Relaxed structures: P63mc AlN(10-10) on Fm-3m TbN(100)

5 cells of AlN(10-10) on 6 of TbN(100), with [0001] along [001]; the film is strained by −1.1% and −4.9% in the plane and +1.9% along its normal. The learned potential PET-MAD placed the film on the substrate, for up to three pairs of terminations. DFT then relaxed up to 6 Å on each side of the interface, with the rest of the substrate held and the rest of the film rigid, and the same atoms of each slab alone.

The interface (70 Al, 124 N and 54 Tb atoms), relaxed in r2SCAN+rVV10:
248
Lattice="3.4758 3.4758 0 -10.4274 10.4274 0 0 0 53.76" pbc="T T F"
N 1.733 1.734 7.23
Tb 0 3.474 7.196
Tb 3.476 3.474 7.196
N -1.743 5.21 7.23
N 1.733 5.21 7.23
Tb -3.476 6.95 7.196
Tb 0 6.95 7.196
N -5.219 8.686 7.23
N -1.743 8.686 7.23
Tb -6.952 10.425 7.196
Tb -3.476 10.425 7.196
N -5.219 12.162 7.23
Tb -1.734 1.739 9.569
N -0.006 3.474 9.552
N 3.47 3.474 9.552
Tb -5.21 5.214 9.569
Tb -1.734 5.214 9.569
N -3.481 6.95 9.552
N -0.006 6.95 9.552
Tb -8.686 8.69 9.569
Tb -5.21 8.69 9.569
N -6.957 10.426 9.552
N -3.481 10.426 9.552
Tb -8.686 12.166 9.569
Tb 0 0 12.012
N -1.738 1.738 12.012
N 1.738 1.738 12.012
Tb -3.476 3.476 12.012
Tb 0 3.476 12.012
N -5.214 5.214 12.012
N -1.738 5.214 12.012
Tb -6.952 6.952 12.012
Tb -3.476 6.952 12.012
N -8.689 8.689 12.012
N -5.214 8.69 12.012
Tb -6.952 10.427 12.012
N 0 0 14.47
Tb -1.738 1.738 14.47
Tb 1.738 1.738 14.47
N -3.476 3.476 14.47
N 0 3.476 14.47
Tb -5.214 5.214 14.47
Tb -1.738 5.214 14.47
N -6.952 6.952 14.47
N -3.476 6.952 14.47
Tb -8.69 8.69 14.47
Tb -5.214 8.69 14.47
N -6.952 10.427 14.47
Tb 0 0 16.927
N -1.738 1.738 16.927
N 1.738 1.738 16.927
Tb -3.476 3.476 16.927
Tb 0 3.476 16.927
N -5.214 5.214 16.927
N -1.738 5.214 16.927
Tb -6.952 6.952 16.927
Tb -3.476 6.952 16.927
N -8.689 8.689 16.927
N -5.214 8.69 16.927
Tb -6.952 10.427 16.927
N 0 0 19.385
Tb -1.738 1.738 19.385
Tb 1.738 1.738 19.385
N -3.476 3.476 19.385
N 0 3.476 19.385
Tb -5.214 5.214 19.385
Tb -1.738 5.214 19.385
N -6.952 6.952 19.385
N -3.476 6.952 19.385
Tb -8.69 8.69 19.385
Tb -5.214 8.69 19.385
N -6.952 10.427 19.385
Tb 0 0 21.843
N -1.738 1.738 21.843
N 1.738 1.738 21.843
Tb -3.476 3.476 21.843
Tb 0 3.476 21.843
N -5.214 5.214 21.843
N -1.738 5.214 21.843
Tb -6.952 6.952 21.843
Tb -3.476 6.952 21.843
N -8.689 8.689 21.843
N -5.214 8.69 21.843
Tb -6.952 10.427 21.843
Tb -5.217 5.22 24.241
N -3.438 6.988 24.243
Tb -8.683 8.685 24.244
N -6.916 10.465 24.245
N 0.036 3.514 24.251
Tb -1.752 5.232 24.317
Tb 1.729 5.204 24.256
N -6.943 6.956 24.319
Tb -5.195 8.705 24.317
Tb -8.672 12.151 24.317
N -0.029 6.942 24.363
N -6.96 13.872 24.363
N 1.545 1.636 26.535
N -1.846 5.033 26.537
Tb -6.905 6.997 26.633
N -5.282 8.637 26.55
Tb 0.009 0.009 26.68
Tb -3.463 3.484 26.678
Tb -0.025 3.451 26.879
N -1.729 1.757 27.1
Tb -3.476 6.972 27.127
Tb -6.922 10.415 27.103
N -5.252 5.351 27.28
N -8.559 8.654 27.26
Al 1.575 5.078 29.053
Al -4.787 11.459 29.146
N 0.27 3.779 29.185
N -3.839 7.916 29.236
Al -2.475 9.146 29.157
N -6.017 10.095 29.233
N -1.817 5.956 29.295
N -7.981 12.129 29.302
Al -0.597 7.166 29.667
Al -6.774 13.346 29.682
N -6.684 7.251 29.926
Al -5.339 8.596 30
N -0.434 1.056 30.146
Al 0.927 2.353 30.099
N -2.459 3.076 30.134
Al -1.16 4.436 30.091
N -4.582 5.25 30.338
Al -3.254 6.547 30.264
N -8.683 9.354 30.33
Al -7.388 10.684 30.256
Al -3.608 10.328 31.843
N 1.326 2.753 31.94
N -0.759 4.835 31.934
N -4.942 8.993 31.876
Al 2.631 4.094 31.984
Al 0.582 6.141 31.977
N -2.835 6.938 32.039
N -6.998 11.101 32.035
Al -1.543 8.268 32.085
Al -5.666 12.393 32.081
N -1.447 2.066 32.939
Al -0.119 3.392 32.906
N -3.521 4.13 32.942
Al -2.199 5.463 32.928
N -5.66 6.268 32.936
Al -4.32 7.582 32.915
N -7.668 8.277 32.935
Al -6.355 9.617 32.913
N -9.805 10.415 32.941
Al -8.472 11.738 32.927
N 0.286 3.795 34.704
Al 1.611 5.12 34.721
N -1.799 5.88 34.704
Al -0.475 7.205 34.721
N -3.885 7.966 34.704
Al -2.56 9.291 34.721
N -5.97 10.051 34.704
Al -4.646 11.377 34.721
N -8.056 12.137 34.704
Al -6.731 13.462 34.721
N -0.41 1.014 35.679
Al 0.916 2.339 35.662
N -2.495 3.1 35.679
Al -1.17 4.425 35.662
N -4.58 5.185 35.679
Al -3.255 6.51 35.662
N -6.666 7.271 35.679
Al -5.341 8.595 35.662
N -8.751 9.356 35.679
Al -7.426 10.681 35.662
N 1.329 2.752 37.443
N -0.757 4.838 37.443
N -2.842 6.923 37.443
N -4.927 9.009 37.443
N -7.013 11.094 37.443
Al 2.653 4.077 37.46
Al 0.568 6.163 37.46
Al -1.517 8.248 37.46
Al -3.603 10.334 37.46
Al -5.688 12.419 37.46
N -1.452 2.057 38.418
Al -0.127 3.382 38.401
N -3.538 4.142 38.418
Al -2.213 5.467 38.401
N -5.623 6.228 38.418
Al -4.298 7.553 38.401
N -7.709 8.313 38.418
Al -6.384 9.638 38.401
N -9.794 10.399 38.418
Al -8.469 11.724 38.401
N 0.286 3.795 40.181
Al 1.611 5.12 40.198
N -1.799 5.88 40.181
Al -0.475 7.205 40.198
N -3.885 7.966 40.181
Al -2.56 9.291 40.198
N -5.97 10.051 40.181
Al -4.646 11.377 40.198
N -8.056 12.137 40.181
Al -6.731 13.462 40.198
Al 0.916 2.339 41.139
Al -1.17 4.425 41.139
Al -3.255 6.51 41.139
Al -5.341 8.595 41.139
Al -7.426 10.681 41.139
N -0.41 1.014 41.156
N -2.495 3.1 41.156
N -4.58 5.185 41.156
N -6.666 7.271 41.156
N -8.751 9.356 41.156
N 1.335 2.756 42.916
Al 2.662 4.083 42.943
N -0.75 4.841 42.916
Al 0.576 6.168 42.943
N -2.836 6.927 42.916
Al -1.509 8.254 42.943
N -4.921 9.012 42.916
Al -3.595 10.339 42.943
N -7.007 11.098 42.916
Al -5.68 12.425 42.943
Al -0.135 3.371 43.837
Al -2.221 5.456 43.837
Al -4.306 7.542 43.837
Al -6.392 9.627 43.837
Al -8.477 11.713 43.837
N -1.452 2.055 43.896
N -3.537 4.14 43.896
N -5.622 6.226 43.896
N -7.708 8.311 43.896
N -9.793 10.397 43.896
N 0.309 3.812 45.655
N -1.777 5.897 45.655
N -3.862 7.982 45.655
N -5.948 10.068 45.655
N -8.033 12.153 45.655
Al 1.631 5.135 45.753
Al -0.455 7.221 45.753
Al -2.54 9.306 45.753
Al -4.626 11.392 45.753
Al -6.711 13.477 45.753
Al 0.829 2.246 46.383
Al -1.257 4.332 46.383
Al -3.342 6.417 46.383
Al -5.427 8.503 46.383
Al -7.513 10.588 46.383
N -0.398 1.022 46.615
N -2.483 3.107 46.615
N -4.569 5.193 46.615
N -6.654 7.278 46.615
N -8.74 9.364 46.615

The strained slab of P63mc AlN(10-10) alone (70 Al and 70 N atoms), relaxed in r2SCAN+rVV10:
140
Lattice="3.4758 3.4758 0 -10.4274 10.4274 0 0 0 30.72" pbc="T T F"
N 0.293 3.801 6.66
N -1.792 5.886 6.66
N -3.878 7.972 6.66
N -5.963 10.057 6.66
N -8.049 12.143 6.66
Al 1.517 5.025 6.902
Al -0.568 7.111 6.902
Al -2.654 9.196 6.902
Al -4.739 11.281 6.902
Al -6.825 13.367 6.902
Al 0.931 2.354 7.525
Al -1.154 4.439 7.525
Al -3.24 6.525 7.525
Al -5.325 8.61 7.525
Al -7.411 10.696 7.525
N -0.391 1.032 7.634
N -2.476 3.117 7.634
N -4.562 5.202 7.634
N -6.647 7.288 7.634
N -8.733 9.373 7.634
N 1.328 2.751 9.386
Al 2.645 4.068 9.447
N -0.758 4.836 9.385
Al 0.559 6.153 9.447
N -2.843 6.922 9.385
Al -1.526 8.239 9.447
N -4.929 9.007 9.385
Al -3.612 10.324 9.447
N -7.014 11.093 9.385
Al -5.697 12.41 9.447
Al -0.121 3.388 10.339
Al -2.206 5.473 10.339
Al -4.292 7.559 10.339
Al -6.377 9.644 10.339
Al -8.463 11.73 10.339
N -1.449 2.06 10.374
N -3.534 4.145 10.374
N -5.62 6.231 10.374
N -7.705 8.316 10.374
N -9.791 10.402 10.374
N 0.284 3.794 12.134
N -1.802 5.879 12.134
N -3.887 7.965 12.134
N -5.973 10.05 12.134
N -8.058 12.136 12.134
Al 1.608 5.119 12.151
Al -0.477 7.204 12.151
Al -2.562 9.29 12.151
Al -4.648 11.375 12.151
Al -6.734 13.461 12.151
N -0.412 1.013 13.11
Al 0.913 2.338 13.092
N -2.497 3.099 13.11
Al -1.172 4.423 13.092
N -4.583 5.184 13.11
Al -3.258 6.509 13.092
N -6.668 7.269 13.11
Al -5.343 8.594 13.092
N -8.754 9.355 13.11
Al -7.429 10.68 13.092
N 1.327 2.751 14.873
Al 2.651 4.076 14.89
N -0.759 4.836 14.873
Al 0.566 6.162 14.89
N -2.844 6.922 14.873
Al -1.52 8.247 14.89
N -4.93 9.007 14.873
Al -3.605 10.332 14.89
N -7.015 11.093 14.873
Al -5.691 12.418 14.89
N -1.455 2.056 15.848
Al -0.13 3.381 15.831
N -3.54 4.141 15.848
Al -2.215 5.466 15.831
N -5.626 6.227 15.848
Al -4.3 7.551 15.831
N -7.711 8.312 15.848
Al -6.386 9.637 15.831
N -9.797 10.398 15.848
Al -8.471 11.723 15.831
N 0.284 3.794 17.611
Al 1.608 5.119 17.628
N -1.802 5.879 17.611
Al -0.477 7.204 17.628
N -3.887 7.965 17.611
Al -2.562 9.29 17.628
N -5.973 10.05 17.611
Al -4.648 11.375 17.628
N -8.058 12.136 17.611
Al -6.734 13.461 17.628
N -0.412 1.013 18.586
Al 0.913 2.338 18.569
N -2.497 3.099 18.586
Al -1.172 4.423 18.569
N -4.583 5.184 18.586
Al -3.258 6.509 18.569
N -6.668 7.269 18.586
Al -5.343 8.594 18.569
N -8.754 9.355 18.586
Al -7.429 10.68 18.569
N 1.333 2.755 20.346
N -0.753 4.84 20.346
N -2.838 6.926 20.346
N -4.924 9.011 20.346
N -7.009 11.097 20.346
Al 2.659 4.082 20.373
Al 0.574 6.167 20.373
Al -1.511 8.253 20.373
Al -3.597 10.338 20.373
Al -5.683 12.424 20.373
N -1.454 2.054 21.326
Al -0.138 3.369 21.267
N -3.539 4.139 21.326
Al -2.223 5.455 21.267
N -5.625 6.224 21.326
Al -4.309 7.54 21.267
N -7.71 8.31 21.326
Al -6.394 9.626 21.267
N -9.796 10.395 21.326
Al -8.48 11.711 21.267
N 0.306 3.81 23.085
N -1.779 5.896 23.085
N -3.865 7.981 23.085
N -5.95 10.067 23.085
N -8.035 12.152 23.085
Al 1.628 5.134 23.183
Al -0.457 7.22 23.183
Al -2.543 9.305 23.183
Al -4.628 11.39 23.183
Al -6.714 13.476 23.183
Al 0.826 2.245 23.813
Al -1.259 4.331 23.813
Al -3.344 6.416 23.813
Al -5.43 8.502 23.813
Al -7.515 10.587 23.813
N -0.4 1.02 24.046
N -2.486 3.106 24.046
N -4.571 5.191 24.046
N -6.657 7.277 24.046
N -8.742 9.362 24.046
